Relaxed structures: Al0.125Ga0.875As0.875Sb0.125/GaAs0.6875Sb0.3125 on GaAs(001)

Each layer is strained to the substrate's lattice, and an alloy is one quasirandom cell.

A superlattice of the two layers (Al3As40Ga45Sb8), relaxed in r2SCAN:
96
Lattice="7.9917 0 0 0 7.9917 0 0 0 35.0651" pbc="T T T"
Ga 3.975 4.002 0.736
Ga 4.005 7.985 0.679
Al 7.979 7.99 0.7
Ga 0.016 3.992 0.759
As 5.986 0 2.137
As 2.002 7.991 2.092
As 2.005 3.993 2.187
As 5.983 3.995 2.157
Ga 2.003 1.959 3.564
Ga 5.986 1.994 3.588
Ga 2.011 6.029 3.551
Ga 5.978 5.996 3.577
As 0.014 1.973 5.001
As 3.978 1.973 5.015
As 0.014 6.018 4.956
As 3.979 6.016 5.011
Ga 0.076 4.022 6.355
Ga 3.905 3.995 6.398
Ga 0 7.962 6.445
Ga 3.995 7.989 6.487
As 1.971 4.018 7.89
Sb 6.006 4.007 7.907
As 1.977 7.973 7.899
As 6.015 7.961 7.907
Al 1.898 1.999 9.282
Ga 6.096 1.894 9.385
Ga 1.994 5.998 9.379
Ga 5.994 6.076 9.467
As 0.033 1.97 10.863
Sb 3.98 1.979 10.853
As 0.019 6.019 10.86
As 3.977 6.026 10.867
Ga 7.985 4 12.268
Ga 4.01 4.087 12.348
Al 0.024 7.986 12.328
Ga 3.969 7.914 12.415
As 1.982 4.015 13.717
As 6.015 4.017 13.754
As 1.972 7.973 13.82
As 6.014 7.972 13.773
Ga 2 2.04 15.17
Ga 5.993 2.004 15.181
Ga 1.972 5.952 15.206
Ga 6.016 5.989 15.219
As 0.011 2.032 16.614
As 3.986 2.03 16.606
As 3.983 5.962 16.609
As 0.009 5.966 16.656
Ga 0.075 0.011 17.999
Ga 3.915 0 17.975
Ga 3.998 3.998 18.094
Ga 7.99 3.991 18.115
As 2.004 0.001 19.48
As 2.006 3.998 19.535
Sb 5.983 7.991 19.523
As 5.986 3.995 19.555
Ga 2.003 1.978 20.936
Ga 2.01 6.017 20.948
Ga 5.988 2.074 21.055
Ga 5.984 5.915 21.065
As 0.035 1.994 22.408
As 3.959 1.995 22.423
As 0.036 6.001 22.414
As 3.962 6 22.46
Ga 0.094 3.995 23.801
Ga 3.896 3.975 23.843
Ga 0.008 0.004 23.865
Ga 3.991 0.026 23.903
As 1.981 0.02 25.332
As 6.016 0.037 25.33
As 1.975 3.969 25.321
Sb 6.01 3.982 25.347
Ga 1.995 5.975 26.7
Ga 1.931 2.009 26.801
Ga 5.993 6.108 26.814
Ga 6.097 1.909 26.916
As 0.054 2.001 28.391
Sb 3.974 1.992 28.405
Sb 0.038 5.998 28.382
Sb 3.955 5.99 28.391
Ga 0.118 0.092 29.903
Ga 0.004 3.915 29.951
Ga 4.003 3.991 30.049
Ga 3.86 7.985 30.01
Sb 6.012 0.009 31.43
As 1.979 3.976 31.438
As 6.02 3.97 31.442
As 1.96 0.017 31.498
Ga 1.994 2.017 32.921
Ga 6.021 5.898 32.941
Ga 1.968 5.971 32.886
Ga 5.993 2.077 32.976
As 3.985 5.966 34.322
As 0.008 2.02 34.376
As 3.983 2.023 34.362
As 0.009 5.965 34.374
